Relaxed surfaces of CeSn3 (Pm-3m)

Miller indices refer to the conventional cell with roughly a = 4.7 Å. A slab's termination, or an adsorbate's site, needn't be the most stable one. Unless it was free, the lattice is the bulk crystal's, which may come from another functional.

A (111) slab with O added as an adsorbate (4 Ce, 1 O and 12 Sn atoms, net moment 1.2 μB), relaxed in RPBE with the first 8 atoms held:
17
Lattice="6.7613 0 0 -3.3806 5.8554 0 0 0 23.8608" pbc="T T F"
Sn 3.381 0.044 6.491
Sn 1.729 2.906 6.491
Sn 5.033 2.906 6.491
Ce 0 0 6.723
Sn 1.744 1.007 9.229
Sn 5.017 1.007 9.229
Sn 3.381 3.841 9.229
Ce 0 3.904 9.417
Ce 3.381 1.952 11.937
Sn 0 1.973 12.187
Sn -1.672 4.869 12.187
Sn 1.672 4.869 12.187
Sn -1.593 2.984 14.798
Sn 1.593 2.984 14.798
Sn 0 5.743 14.798
Ce 0 0 15.24
O 0 0 17.036

A (111) slab (4 Ce and 12 Sn atoms), relaxed in RPBE with the first 8 atoms held:
16
Lattice="6.7613 0 0 -3.3806 5.8554 0 0 0 23.8608" pbc="T T F"
Sn 3.381 0.044 6.491
Sn 1.729 2.906 6.491
Sn 5.033 2.906 6.491
Ce 0 0 6.723
Sn 1.744 1.007 9.229
Sn 5.017 1.007 9.229
Sn 3.381 3.841 9.229
Ce 0 3.904 9.417
Ce 3.381 1.952 11.945
Sn 0 2.013 12.116
Sn -1.637 4.849 12.116
Sn 1.637 4.849 12.116
Ce 0 0 14.626
Sn -1.625 2.966 14.842
Sn 1.625 2.966 14.842
Sn 0 5.78 14.842
